Relaxed point defects in CdIn4As4Se (R3m)

Each is one defect in a periodic cell, named by the atoms that it adds and removes. Nearby atoms may have rearranged, and its site needn't be the most stable one. Unless it was free, the lattice is the bulk crystal's, which may come from another functional.

One interstitial Se atom (As28Cd7In28Se8, charge -1, atomic moments summing to 0.6 μB), relaxed in r2SCAN:
71
Lattice="-8.6385 -7.4811 0 2.1596 -11.2217 0 0 -2.4937 17.6947" pbc="T T T"
Cd -1.913 -11.295 0.029
Cd -6.327 -11.132 0.015
Cd -8.599 -7.49 0.027
Cd -0.045 -7.542 0.006
Cd -1.776 -3.892 0.025
Cd -4.136 -7.827 0.061
Cd -3.707 -15.307 0.195
As -6.443 -18.736 2.627
As -6.426 -11.239 2.609
As -2.09 -11.223 2.622
As -4.256 -7.533 2.644
As 0.04 -7.516 2.606
As -2.09 -3.789 2.614
As -4.259 -14.991 2.672
In -6.438 -16.255 3.473
In -4.247 -12.473 3.46
In 0.053 -12.521 3.475
In -6.429 -8.763 3.492
In -2.095 -8.756 3.528
In -4.246 -5.038 3.492
In 0.064 -5.033 3.473
As -6.478 -16.194 6.135
As -4.312 -12.455 6.124
As 0.013 -12.462 6.125
As -6.492 -8.728 6.149
As -4.321 -4.983 6.138
As 0 -4.998 6.12
As -2.168 -8.722 6.168
In -4.319 -17.461 7.01
In -6.472 -13.7 7
In -2.139 -13.707 6.984
In -4.329 -9.979 7.021
In 0.003 -9.973 6.994
In -2.165 -6.225 7
In -0.005 -2.523 7.002
As -6.537 -13.657 9.644
As -2.177 -13.673 9.625
As -0.058 -9.939 9.631
As -2.25 -6.193 9.634
As -0.072 -2.523 9.647
As -4.378 -17.432 9.653
As -4.382 -9.953 9.672
In -6.55 -18.73 10.449
In -4.349 -14.908 10.444
In -2.205 -11.193 10.526
In -4.377 -7.466 10.549
In -0.08 -7.435 10.451
In -6.531 -11.185 10.595
In -2.23 -3.736 10.599
As -6.635 -18.696 13.06
As -4.403 -14.831 13.054
As -0.136 -7.368 13.08
As -2.239 -11.168 13.178
As -6.592 -11.022 13.247
As -4.397 -7.442 13.198
As -0.204 -15.009 13.252
In -6.604 -16.138 13.798
In -0.089 -12.498 13.95
In -4.445 -12.383 13.954
In -2.215 -8.683 14.013
In -0.073 -4.904 13.997
In -2.45 -16.244 14.246
In -6.601 -8.475 14.244
Se -4.777 -17.211 15.621
Se -7.077 -15.836 16.459
Se -4.112 -12.696 16.583
Se 0.118 -12.452 16.605
Se 0.153 -4.939 16.63
Se -2.207 -8.809 16.653
Se -1.694 -16.249 16.809
Se -6.27 -9.103 16.828

One interstitial As atom (As29Cd7In28Se7, charge +1), relaxed in r2SCAN:
71
Lattice="-8.6385 -7.4811 0 2.1596 -11.2217 0 0 -2.4937 17.6947" pbc="T T T"
Cd -2.141 -11.173 0.022
Cd -6.475 -11.116 0.003
Cd -0.033 -7.399 0.004
As -6.527 -18.332 2.36
As -4.311 -7.202 2.403
As -4.287 -14.927 2.587
As -6.468 -11.536 2.591
As -2.115 -11.177 2.631
As -0.248 -7.414 2.607
As -2.016 -3.506 2.574
In -6.61 -15.928 3.444
In -4.15 -4.751 3.423
In -4.176 -12.53 3.531
In 0.151 -12.289 3.523
In -2.356 -8.725 3.515
As -6.508 -7.082 3.522
In -0.104 -5.004 3.552
In -6.493 -9.526 4.111
As -6.504 -16.212 6.094
As -4.286 -5.002 6.077
As -4.29 -12.515 6.179
As 0.037 -12.468 6.171
As -2.213 -8.755 6.169
As -0.014 -5.031 6.193
As -6.481 -8.953 6.628
In -4.311 -17.517 6.84
In -6.458 -13.757 7.035
In -2.119 -13.768 7.018
In -0.007 -9.973 7.008
In -2.174 -6.272 7.035
In -4.197 -10.116 7.219
In -0.116 -2.619 7.223
As -4.318 -17.453 9.562
As -6.477 -13.723 9.68
As -2.155 -13.728 9.68
As -0.005 -9.968 9.663
As -2.168 -6.235 9.681
As -4.277 -10.006 9.824
As -0.055 -2.518 9.834
In -6.457 -18.673 10.512
In -4.31 -15.001 10.518
In -4.336 -7.465 10.512
In 0.002 -7.489 10.53
In -2.103 -11.263 10.598
In -6.476 -11.25 10.563
In -2.205 -3.783 10.626
As -6.482 -18.668 13.173
As -4.326 -14.959 13.19
As -6.472 -11.213 13.215
As -2.15 -11.213 13.237
As 0.012 -7.466 13.186
As -4.319 -7.442 13.167
As -0.017 -14.959 13.267
In -4.308 -12.479 14.032
In 0.021 -12.454 14.037
In -6.468 -8.703 13.966
In -2.154 -8.701 13.995
In 0.014 -4.989 14.027
In -6.474 -16.201 14.058
In -2.176 -16.205 14.074
Se -6.473 -8.597 16.59
Se -2.154 -8.633 16.624
Se -2.166 -16.15 16.698
Se -6.514 -16.13 16.693
Se -4.305 -12.436 16.678
Se -0.032 -12.378 16.66
Se 0.012 -4.935 16.662
Cd -6.46 -21.107 17.463
Cd -4.338 -9.9 17.492
Cd -4.344 -17.35 17.69
Cd -2.155 -6.17 17.674

One interstitial As atom (As29Cd7In28Se7, charge -1), loosely relaxed in r2SCAN:
71
Lattice="-8.6385 -7.4811 0 2.1596 -11.2217 0 0 -2.4937 17.6947" pbc="T T T"
Cd -2 -3.679 0.037
Cd -4.17 -14.922 0.057
Cd -0.108 -7.389 0.05
Cd -4.245 -7.302 0.067
Cd -6.449 -10.769 0.243
As -6.505 -18.659 2.586
As -4.342 -14.933 2.644
As -2.191 -11.194 2.588
As -0.066 -7.457 2.643
As -2.175 -3.705 2.633
As -4.344 -7.433 2.661
As -6.524 -11.139 2.779
In -6.515 -16.184 3.464
In -4.327 -12.443 3.48
In -0.018 -12.432 3.465
In -2.196 -8.725 3.503
In -4.331 -4.952 3.507
In -0.043 -4.985 3.51
In -6.511 -8.643 3.553
As -6.51 -16.205 6.132
As -4.343 -12.464 6.149
As -0.023 -12.457 6.129
As -6.509 -8.693 6.195
As -2.204 -8.74 6.158
As -4.335 -4.966 6.16
As -0.031 -5.022 6.151
In -4.334 -17.426 7.027
In -6.487 -13.732 7.017
In -2.172 -13.703 7.024
In -4.352 -9.989 7.03
In -0.024 -9.976 7.009
In -2.192 -6.255 7.022
In -0.025 -2.532 6.96
As -0.026 -2.601 9.597
As -4.351 -17.476 9.665
As -6.491 -13.762 9.668
As -2.19 -13.746 9.677
As -4.35 -10.015 9.684
As -0.03 -10.005 9.657
As -2.204 -6.277 9.669
In -6.5 -18.822 10.4
In -6.496 -11.283 10.545
In -4.361 -7.528 10.541
In -0.022 -7.514 10.528
In -2.185 -3.791 10.538
In -4.33 -15.008 10.598
In -2.173 -11.263 10.553
As -6.515 -18.882 13.005
As -4.422 -15.061 13.239
As -6.489 -11.283 13.2
As -2.197 -11.294 13.204
As -4.362 -7.531 13.191
As -0.043 -7.531 13.178
As -2.199 -3.817 13.191
In -6.611 -16.443 13.978
In -0.008 -12.548 14.031
In -6.515 -8.787 14.036
In -2.193 -8.795 14.026
In -0.006 -5.049 14.036
In -2.205 -16.27 14.054
In -4.35 -12.567 14.104
As -6.573 -17.25 16.412
Se -5.352 -15.143 16.618
Se -2.154 -8.609 16.649
Se -1.974 -16.251 16.668
Se -0.063 -12.491 16.655
Se -4.149 -12.199 16.695
Se -6.394 -8.746 16.658
Se 0.047 -4.867 16.665
Cd -6.476 -21.048 17.656
Cd -2.204 -13.763 17.664

One interstitial As atom (As29Cd7In28Se7, charge -3), loosely relaxed in r2SCAN:
71
Lattice="-8.6385 -7.4811 0 2.1596 -11.2217 0 0 -2.4937 17.6947" pbc="T T T"
Cd -4.401 -15.022 0.03
Cd 2.113 -11.254 0.004
Cd -2.148 -3.729 0.081
As -0.025 -7.509 2.536
As -6.532 -18.736 2.612
As -4.371 -14.981 2.637
As -6.545 -11.212 2.575
As -2.252 -11.215 2.572
As -4.316 -7.439 2.558
As -2.173 -3.737 2.7
In -6.458 -8.72 3.414
In -2.173 -8.737 3.442
In -6.526 -16.251 3.471
In -4.398 -12.476 3.474
In -0.094 -12.439 3.511
In -0.001 -5.052 3.515
In -4.354 -4.992 3.538
As -6.257 -8.744 6.017
As -6.439 -16.48 6.113
As -4.647 -12.426 6.106
As -0.56 -12.182 6.106
As -2.118 -8.67 6.083
As 0.127 -5.411 6.101
As -4.406 -4.943 6.183
As -1.502 -2.938 6.698
In -4.26 -17.59 7.034
In -2.569 -13.647 7.011
In -4.159 -9.961 7.025
In -2.207 -6.208 7.019
In -6.458 -14.084 7.109
In -0.031 -9.858 7.142
In -7.636 -10.563 7.293
In -1.969 -3.387 9.299
As -2.286 -13.686 9.641
As -4.336 -17.504 9.692
As -6.434 -13.752 9.725
As -4.253 -9.901 9.676
As -2.142 -6.094 9.658
As 0.021 -9.943 9.769
In -6.666 -11.064 9.886
In -6.467 -18.76 10.63
In -2.164 -11.227 10.573
In -4.253 -7.414 10.553
In -0.01 -7.407 10.559
In -4.318 -15.038 10.66
As -0.219 -2.61 11.034
As -6.431 -11.263 12.967
As -2.216 -3.775 12.959
As -2.125 -11.258 13.231
As -4.345 -7.486 13.226
As -0.012 -7.422 13.225
As -6.468 -18.615 13.31
As -4.264 -15.001 13.314
In -0.02 -4.854 13.928
In 0.063 -12.599 13.958
In -4.36 -12.451 14.02
In -6.491 -8.843 13.961
In -2.154 -8.745 13.975
In -6.484 -16.152 14.096
In -2.022 -16.221 14.161
Se -0.031 -12.51 16.637
Se -6.527 -8.759 16.647
Se -2.162 -8.69 16.644
Se -0.045 -4.98 16.618
Se -6.515 -16.168 16.739
Se -4.333 -12.444 16.682
Se -2.215 -16.265 16.806
Cd -0.039 -10.02 17.629
Cd -2.194 -13.72 17.673
Cd -6.524 -13.647 17.675
Cd -4.323 -9.928 17.651

One interstitial As atom (As29Cd7In28Se7, charge +2, atomic moments summing to 0.6 μB), relaxed in r2SCAN:
71
Lattice="-8.6385 -7.4811 0 2.1596 -11.2217 0 0 -2.4937 17.6947" pbc="T T T"
Cd -2.167 -11.228 0.004
As -6.424 -11.503 2.511
As -0.32 -7.423 2.523
As -1.902 -3.519 2.511
As -6.386 -18.639 2.577
As -4.258 -15.067 2.551
As -2.199 -11.284 2.626
As -4.382 -7.4 2.634
As -4.39 -17.379 3.494
In -6.458 -9.129 3.505
In -3.915 -4.779 3.509
In -6.868 -15.988 3.552
In 0.007 -12.343 3.635
In -2.282 -8.829 3.604
In 0.003 -5.003 3.555
In -4.263 -12.574 3.655
As -6.479 -8.78 6.137
As -4.259 -4.94 6.143
As -6.559 -16.172 6.184
As 0.013 -12.443 6.247
As -2.19 -8.729 6.222
As -0.004 -4.981 6.181
As -4.326 -12.501 6.263
In -4.313 -17.446 6.854
In -6.51 -13.715 7.109
In -2.13 -13.716 7.105
In -4.324 -9.996 7.088
In -0.035 -9.966 7.113
In -2.143 -6.235 7.072
In 0.013 -2.507 7.075
As -4.325 -17.447 9.56
As -6.488 -13.724 9.735
As -2.159 -13.719 9.734
As -4.324 -9.969 9.718
As -0.007 -9.97 9.739
As -2.158 -6.228 9.706
As 0.008 -2.494 9.709
In -6.446 -18.698 10.519
In -4.315 -15.002 10.541
In -4.34 -7.461 10.51
In -6.467 -11.233 10.561
In -2.161 -11.23 10.572
In -0.006 -7.487 10.588
In -2.144 -3.746 10.569
As -6.473 -18.702 13.179
As -4.326 -14.964 13.206
As -6.466 -11.223 13.207
As -2.158 -11.214 13.225
As -4.327 -7.456 13.168
As -0.006 -7.472 13.239
As -2.156 -3.739 13.224
In -6.474 -16.229 14.024
In -2.16 -16.209 14.037
In -4.303 -12.477 14.042
In 0.016 -12.472 14.03
In -6.462 -8.732 13.984
In -2.177 -8.721 14.019
In 0.019 -4.98 14.04
Se -6.459 -8.743 16.623
Se -6.488 -16.249 16.669
Se -2.173 -16.203 16.683
Se -4.302 -12.454 16.692
Se -0.011 -12.483 16.683
Se -2.199 -8.703 16.662
Se 0.038 -4.959 16.68
Cd -6.449 -21.154 17.625
Cd -4.319 -17.508 17.598
Cd -6.454 -13.74 17.592
Cd -0.04 -9.979 17.602
Cd -2.143 -6.21 17.595
Cd -4.334 -9.961 17.69

One interstitial As atom (As29Cd7In28Se7, charge -2, atomic moments summing to 0.5 μB), loosely relaxed in r2SCAN:
71
Lattice="-8.6385 -7.4811 0 2.1596 -11.2217 0 0 -2.4937 17.6947" pbc="T T T"
Cd -4.36 -15.006 -0.001
Cd -0.03 -0.039 0.012
Cd -2.146 -3.73 0.066
As -2.259 -11.227 2.543
As -6.527 -18.753 2.623
As -4.367 -14.985 2.61
As -6.558 -11.223 2.581
As -4.342 -7.462 2.585
As -0.022 -7.494 2.575
As -2.176 -3.747 2.687
In -2.176 -8.755 3.414
In -6.517 -16.261 3.451
In -4.401 -12.484 3.45
In -0.104 -12.452 3.48
In -6.476 -8.753 3.463
In -4.358 -4.997 3.521
In -0.009 -5.037 3.562
As -6.417 -16.482 6.098
As -4.668 -12.445 6.086
As -0.595 -12.181 6.073
As -6.23 -8.75 6.088
As -2.099 -8.721 6.06
As 0.094 -5.336 6.179
As -4.372 -4.934 6.172
As -1.498 -2.906 6.688
In -4.228 -17.568 7.041
In -2.59 -13.649 7
In -4.134 -10.011 7.013
In -2.219 -6.288 6.998
In -6.494 -14.084 7.073
In 0.003 -9.885 7.124
In -7.693 -10.445 7.454
In -2.062 -3.488 9.24
As -2.313 -13.693 9.63
As -2.171 -6.16 9.633
As -4.358 -17.53 9.697
As -6.45 -13.782 9.696
As -4.226 -9.933 9.666
As 0.026 -9.956 9.753
In -6.55 -11.153 10.131
In -6.492 -18.777 10.639
In -4.336 -15.054 10.636
In -2.135 -11.246 10.583
In -4.282 -7.445 10.551
In -0.026 -7.424 10.558
As -0.269 -2.663 10.91
As 0.011 -14.896 12.934
As -6.416 -11.215 13.005
As -2.108 -11.223 13.241
As -4.322 -7.442 13.216
As -0.014 -7.399 13.218
As -6.47 -18.592 13.309
As -4.284 -14.965 13.281
In -0.014 -4.841 13.932
In 0.068 -12.541 14.039
In -4.328 -12.43 14.009
In -6.476 -8.769 13.974
In -2.152 -8.714 14.002
In -6.488 -16.125 14.094
In -2.018 -16.146 14.074
Se -6.519 -8.758 16.643
Se -0.04 -4.974 16.608
Se -2.182 -16.258 16.729
Se -6.501 -16.169 16.728
Se -0.026 -12.488 16.688
Se -4.347 -12.445 16.661
Se -2.167 -8.7 16.661
Cd -2.213 -13.74 17.645
Cd -6.532 -13.654 17.677
Cd -0.024 -9.985 17.665
Cd -4.332 -9.943 17.674

One interstitial In atom (As28Cd7In29Se7, charge +3), relaxed in r2SCAN:
71
Lattice="-8.6385 -7.4811 0 2.1596 -11.2217 0 0 -2.4937 17.6947" pbc="T T T"
In -6.475 -6.237 1.682
As -2.148 -11.225 2.536
As -6.484 -18.674 2.627
As -4.332 -14.977 2.618
As -6.51 -11.265 2.557
As -4.319 -7.478 2.643
As -0.038 -7.427 2.562
As -2.113 -3.741 2.559
In -4.315 -12.305 3.546
In -2.011 -8.818 3.545
In -6.612 -16.129 3.624
In -0.123 -12.569 3.556
In -6.475 -8.876 3.621
In 0.001 -4.991 3.555
In -4.186 -4.925 3.628
As -6.494 -16.198 6.221
As -4.32 -12.491 6.157
As 0.022 -12.44 6.166
As -6.485 -8.732 6.219
As -2.194 -8.715 6.157
As -4.319 -4.973 6.224
As -0.007 -4.981 6.173
In -4.319 -17.459 7.045
In -2.131 -13.699 7.046
In -4.317 -10.004 7.044
In -0.025 -9.959 7.049
In -2.146 -6.235 7.048
In -6.489 -13.707 7.054
In -0.001 -2.512 7.061
As -4.322 -17.455 9.683
As -6.479 -13.715 9.687
As -2.155 -13.706 9.681
As -4.32 -9.983 9.682
As -0.012 -9.969 9.684
As -2.159 -6.236 9.683
As -0.004 -2.492 9.695
In -6.481 -18.704 10.521
In -4.307 -14.967 10.52
In -6.473 -11.233 10.528
In -2.155 -11.228 10.537
In -4.312 -7.492 10.513
In 0.005 -7.486 10.534
In -2.155 -3.752 10.528
As -6.49 -18.688 13.186
As -4.321 -14.951 13.179
As -6.481 -11.237 13.193
As -2.153 -11.221 13.189
As -4.306 -7.478 13.18
As -0.002 -7.478 13.188
As -2.166 -3.745 13.184
In -6.472 -8.736 13.885
In -6.468 -16.202 13.994
In -2.166 -16.212 13.989
In -4.299 -12.471 13.998
In 0.008 -12.488 13.991
In -2.144 -8.744 13.998
In -0.007 -4.997 14
Se -6.519 -16.179 16.641
Se -2.134 -16.197 16.637
Se -4.326 -12.5 16.647
Se -0.034 -12.44 16.638
Se -2.13 -8.707 16.644
Se -0.01 -5.012 16.647
Se -6.479 -8.721 16.67
Cd -4.334 -17.281 17.594
Cd 2.01 -13.789 17.6
Cd -6.485 -13.704 17.644
Cd -2.158 -13.721 17.617
Cd -4.161 -10.061 17.615
Cd 0.002 -9.975 17.649
Cd -2.167 -6.233 17.645

One interstitial In atom (As28Cd7In29Se7, charge +2, atomic moments summing to 0.6 μB), relaxed in r2SCAN:
71
Lattice="-8.6385 -7.4811 0 2.1596 -11.2217 0 0 -2.4937 17.6947" pbc="T T T"
In -6.48 -6.241 1.665
As -4.311 -14.913 2.628
As -6.509 -11.241 2.572
As -2.173 -11.23 2.574
As -0.014 -7.435 2.577
As -2.12 -3.734 2.572
As -6.54 -18.707 2.656
As -4.264 -7.507 2.652
In -2.025 -8.798 3.545
In 0.003 -4.984 3.531
In -6.572 -16.134 3.593
In -0.12 -12.54 3.559
In -4.334 -12.343 3.556
In -6.474 -8.841 3.594
In -4.198 -4.938 3.591
As -6.49 -16.204 6.204
As -4.323 -12.477 6.178
As -0.001 -12.462 6.18
As -6.482 -8.731 6.206
As -2.171 -8.724 6.169
As -4.317 -4.979 6.203
As -0.001 -4.983 6.16
In -4.315 -17.458 7.035
In -6.486 -13.714 7.043
In -4.31 -9.993 7.046
In -0.015 -9.975 7.044
In -2.141 -6.238 7.033
In -0.002 -2.511 7.043
In -2.148 -13.712 7.054
As -4.322 -17.453 9.677
As -6.483 -13.72 9.68
As -2.163 -13.711 9.692
As -4.322 -9.973 9.686
As -0.014 -9.969 9.68
As -2.153 -6.226 9.671
As -0.003 -2.49 9.683
In -6.484 -18.702 10.513
In -4.316 -14.97 10.532
In -6.475 -11.236 10.518
In -2.158 -11.227 10.538
In -4.305 -7.479 10.508
In 0.002 -7.487 10.534
In -2.152 -3.745 10.532
As -6.491 -18.695 13.167
As -4.322 -14.962 13.188
As -6.479 -11.242 13.171
As -2.155 -11.226 13.193
As -4.303 -7.476 13.163
As -0.002 -7.483 13.189
As -2.161 -3.746 13.188
In -6.47 -8.739 13.89
In -6.472 -16.216 14.002
In -2.159 -16.221 13.998
In -4.306 -12.476 14.004
In 0.012 -12.487 14.002
In -2.151 -8.744 14.002
In 0.002 -4.998 14.003
Se -6.514 -16.183 16.645
Se -2.136 -16.191 16.642
Se -4.325 -12.492 16.65
Se -0.031 -12.446 16.648
Se -6.485 -8.716 16.578
Se -2.138 -8.708 16.647
Se -0.008 -5.004 16.648
Cd -4.328 -17.308 17.611
Cd 2.034 -13.776 17.633
Cd -4.199 -10.039 17.628
Cd -6.485 -13.702 17.66
Cd -2.162 -13.715 17.659
Cd -0.001 -9.974 17.666
Cd -2.167 -6.23 17.661

Se in place of one In atom (As28Cd7In27Se8, charge +1), relaxed in r2SCAN:
70
Lattice="-8.6385 -7.4811 0 2.1596 -11.2217 0 0 -2.4937 17.6947" pbc="T T T"
Cd -4.297 -7.486 0.003
As -6.498 -18.712 2.583
As -4.332 -14.951 2.588
As -6.508 -11.176 2.583
As -2.2 -11.244 2.596
As -0.004 -7.493 2.602
As -4.294 -7.449 2.61
As -2.117 -3.694 2.596
Se -6.442 -16.246 3.464
In -4.376 -12.427 3.515
In -0.045 -12.444 3.535
In -2.17 -8.775 3.503
In -6.435 -8.698 3.503
In -4.278 -4.965 3.479
In 0.018 -4.975 3.507
As -6.48 -8.729 6.149
As -4.313 -4.972 6.135
As -6.474 -16.224 6.192
As -4.323 -12.465 6.156
As 0 -12.468 6.17
As -2.169 -8.725 6.15
As -0.006 -4.987 6.152
In -4.273 -17.474 7.017
In -6.478 -13.708 7.017
In -2.158 -13.722 7.028
In -4.316 -9.981 7.027
In -0.024 -9.988 7.027
In -2.16 -6.238 7.017
In 0.012 -2.502 7.023
As -4.319 -17.449 9.674
As -6.484 -13.721 9.67
As -2.162 -13.709 9.679
As -4.323 -9.971 9.677
As 0.003 -9.967 9.679
As -2.166 -6.23 9.669
As -0.002 -2.494 9.676
In -6.469 -18.711 10.533
In -4.313 -14.966 10.54
In -6.473 -11.233 10.531
In -2.155 -11.222 10.538
In -4.312 -7.486 10.542
In -0.002 -7.483 10.54
In -2.157 -3.747 10.54
As -6.479 -18.704 13.196
As -4.321 -14.963 13.199
As -6.478 -11.226 13.191
As -2.158 -11.219 13.197
As -4.314 -7.487 13.203
As -0.002 -7.478 13.2
As -2.167 -3.746 13.202
In -6.476 -16.218 14.029
In -2.161 -16.226 14.044
In -4.31 -12.475 14.031
In 0.006 -12.481 14.029
In -6.47 -8.741 14.024
In 0.008 -4.992 14.036
In -2.147 -8.739 14.053
Se -6.483 -16.189 16.668
Se -2.17 -16.221 16.682
Se -4.317 -12.461 16.667
Se -0.023 -12.474 16.669
Se -6.461 -8.738 16.666
Se -2.144 -8.72 16.689
Se -0.004 -4.959 16.671
Cd -6.479 -21.155 17.644
Cd -4.346 -17.475 17.651
Cd -6.481 -13.691 17.668
Cd -2.178 -13.73 17.682
Cd 0.024 -9.988 17.669
Cd -2.151 -6.223 17.682

Se in place of one In atom (As28Cd7In27Se8, charge +2, atomic moments summing to 0.5 μB), relaxed in r2SCAN:
70
Lattice="-8.6385 -7.4811 0 2.1596 -11.2217 0 0 -2.4937 17.6947" pbc="T T T"
As -6.481 -18.662 2.611
As -4.365 -14.965 2.606
As -2.21 -11.275 2.58
As -6.527 -11.153 2.568
As -4.258 -7.451 2.585
As 0.008 -7.501 2.615
As -2.139 -3.7 2.581
Se -6.453 -16.233 3.481
In -4.404 -12.409 3.534
In -2.169 -8.818 3.525
In -6.388 -8.691 3.528
In -4.27 -4.993 3.513
In 0.015 -4.957 3.527
In -0.057 -12.458 3.55
As -6.471 -16.214 6.163
As -4.316 -12.456 6.163
As 0 -12.473 6.176
As -6.479 -8.737 6.16
As -2.176 -8.719 6.158
As -4.304 -4.967 6.152
As -0.018 -4.977 6.16
In -4.252 -17.487 7.017
In -6.479 -13.669 7.011
In -2.159 -13.718 7.045
In -4.314 -9.978 7.046
In -0.044 -9.997 7.02
In -2.157 -6.239 7.04
In 0.009 -2.498 7.044
As -4.33 -17.444 9.666
As -6.484 -13.736 9.659
As -2.159 -13.707 9.686
As -4.322 -9.973 9.685
As 0.018 -9.959 9.668
As -2.169 -6.232 9.681
As -0.004 -2.499 9.685
In -6.469 -18.716 10.538
In -4.31 -14.964 10.54
In -6.472 -11.241 10.525
In -2.145 -11.217 10.531
In -4.319 -7.487 10.539
In -0.004 -7.48 10.546
In -2.159 -3.751 10.55
As -6.479 -18.703 13.196
As -4.322 -14.963 13.195
As -6.478 -11.231 13.182
As -2.151 -11.214 13.189
As -4.313 -7.487 13.199
As -0.001 -7.469 13.204
As -2.174 -3.75 13.209
In -6.476 -16.216 14.017
In -2.169 -16.23 14.042
In -4.305 -12.473 14.013
In 0.006 -12.482 14.017
In -6.469 -8.745 14.004
In -2.142 -8.739 14.044
In 0.007 -4.982 14.037
Se -6.484 -16.183 16.664
Se -2.191 -16.237 16.691
Se -4.314 -12.462 16.651
Se -0.027 -12.481 16.665
Se -6.454 -8.747 16.655
Se -2.124 -8.726 16.691
Se -0.008 -4.943 16.684
Cd -6.477 -21.134 17.634
Cd -4.37 -17.494 17.632
Cd -6.478 -13.683 17.645
Cd 0.043 -10.002 17.649
Cd -2.184 -13.739 17.659
Cd -4.286 -9.984 17.664
Cd -2.155 -6.225 17.658

Cd in place of one Se atom (As28Cd8In28Se6, charge -2), relaxed in r2SCAN:
70
Lattice="-8.6385 -7.4811 0 2.1596 -11.2217 0 0 -2.4937 17.6947" pbc="T T T"
Cd -0.269 -7.017 -0.002
Cd -6.721 -11.116 0.271
As -4.269 -15.002 2.512
As -6.469 -18.7 2.578
As -2.156 -11.238 2.579
As -4.321 -7.511 2.586
As -0.052 -7.519 2.599
As -2.133 -3.767 2.603
As -6.476 -11.205 2.828
In -6.455 -16.196 3.406
In 0.022 -12.486 3.438
In -4.274 -12.553 3.452
In -2.172 -8.773 3.503
In -6.469 -8.689 3.542
In -0.007 -5.062 3.517
In -4.31 -5.016 3.464
As -6.478 -16.204 6.085
As -4.303 -12.491 6.129
As 0.015 -12.465 6.107
As -4.297 -4.996 6.138
As -6.474 -8.704 6.187
As -2.176 -8.746 6.162
As -0.008 -5.021 6.166
In -4.309 -17.428 7.008
In -6.461 -13.739 7.013
In -2.126 -13.729 6.997
In -4.315 -10.013 7.018
In 0.015 -9.98 6.994
In 0.009 -2.523 6.975
In -2.161 -6.261 7.051
As -4.332 -17.442 9.649
As -2.137 -13.714 9.649
As 0.014 -2.534 9.616
As -6.473 -13.741 9.667
As -4.32 -9.99 9.674
As 0 -9.969 9.653
As -2.164 -6.248 9.694
In -6.473 -18.75 10.471
In -6.467 -11.256 10.534
In -2.14 -11.238 10.548
In -4.339 -7.49 10.527
In -2.137 -3.748 10.531
In -4.288 -14.964 10.555
In 0.004 -7.493 10.606
As -6.468 -18.791 13.09
As -4.363 -15.047 13.182
As -6.45 -11.28 13.188
As -2.158 -11.254 13.213
As 0.106 -7.589 13.246
As -4.339 -7.499 13.172
As -2.109 -3.756 13.18
In -2.134 -16.205 13.969
In -4.299 -12.572 14.032
In -6.49 -8.79 14.024
In -2.141 -8.724 13.994
In 0.032 -5.085 14.008
In 0.042 -12.488 14.054
In -6.385 -16.459 14.346
Se -1.873 -16.068 16.59
Se -2.523 -8.682 16.61
Se -4.458 -12.635 16.683
Se -0.022 -12.178 16.682
Se -6.503 -8.639 16.657
Se 0 -4.834 16.652
Cd -6.445 -16.153 17.029
Cd -4.075 -17.224 17.528
Cd -2.12 -13.603 17.652
Cd 2.084 -13.536 17.653
Cd -4.537 -10.14 17.671
Cd -2.047 -6.255 17.687

Cd in place of one Se atom (As28Cd8In28Se6, charge -4), loosely relaxed in r2SCAN:
70
Lattice="-8.6385 -7.4811 0 2.1596 -11.2217 0 0 -2.4937 17.6947" pbc="T T T"
As -4.311 -14.88 2.5
As -0.039 -7.4 2.487
As -6.474 -18.642 2.557
As -6.479 -11.176 2.597
As -2.177 -11.194 2.599
As -4.339 -7.446 2.588
As -2.126 -3.709 2.574
In -6.49 -16.108 3.365
In 0.021 -12.438 3.42
In -2.142 -8.679 3.43
In -4.327 -4.929 3.402
In -4.333 -12.452 3.508
In -6.488 -8.703 3.461
In 0.034 -4.98 3.505
As -6.494 -16.195 6.057
As 0.018 -12.451 6.093
As -6.48 -8.71 6.128
As -2.168 -8.731 6.111
As -4.335 -4.971 6.091
As -4.318 -12.463 6.168
As -0.005 -4.977 6.163
In -4.334 -17.439 7.004
In -6.478 -13.738 7.031
In -2.126 -13.716 7.001
In -4.315 -9.971 7.024
In 0.012 -9.97 7.007
In -2.181 -6.242 6.998
In 0.012 -2.483 7.02
As -2.142 -13.725 9.645
As -2.168 -6.286 9.641
As -4.367 -17.461 9.653
As -6.464 -13.782 9.672
As -4.324 -9.994 9.674
As 0.026 -9.995 9.657
As 0.018 -2.514 9.664
In -6.471 -11.296 10.53
In -2.129 -11.24 10.545
In -4.357 -7.485 10.535
In -2.14 -3.793 10.49
In -4.27 -14.995 10.647
In -0.003 -7.522 10.637
In -6.473 -18.75 10.684
As -2.127 -3.823 13.128
As -6.461 -11.295 13.175
As -2.151 -11.252 13.199
As -4.354 -7.497 13.18
As -6.48 -18.478 13.337
As -4.524 -15.115 13.294
As 0.189 -7.674 13.285
In 0.098 -12.535 13.916
In -2.215 -16.176 13.968
In -4.272 -12.605 14.007
In -6.563 -8.784 13.973
In -2.128 -8.696 13.98
In 0.021 -5.151 13.985
In -6.478 -15.847 15.377
Cd -6.636 -18.376 16.566
Se -2.102 -16.249 16.614
Se -0.02 -12.734 16.566
Se -6.47 -8.811 16.619
Se -2.305 -8.688 16.621
Se 0.115 -5.094 16.644
Se -4.342 -12.488 16.667
Cd -4.633 -16.63 17.613
Cd -8.594 -10.161 17.63
Cd 0.242 -8.98 17.615
Cd -2.114 -6.211 17.638
Cd -6.39 -14.156 17.67
Cd -2.236 -13.796 17.672
Cd -4.335 -10.041 17.669
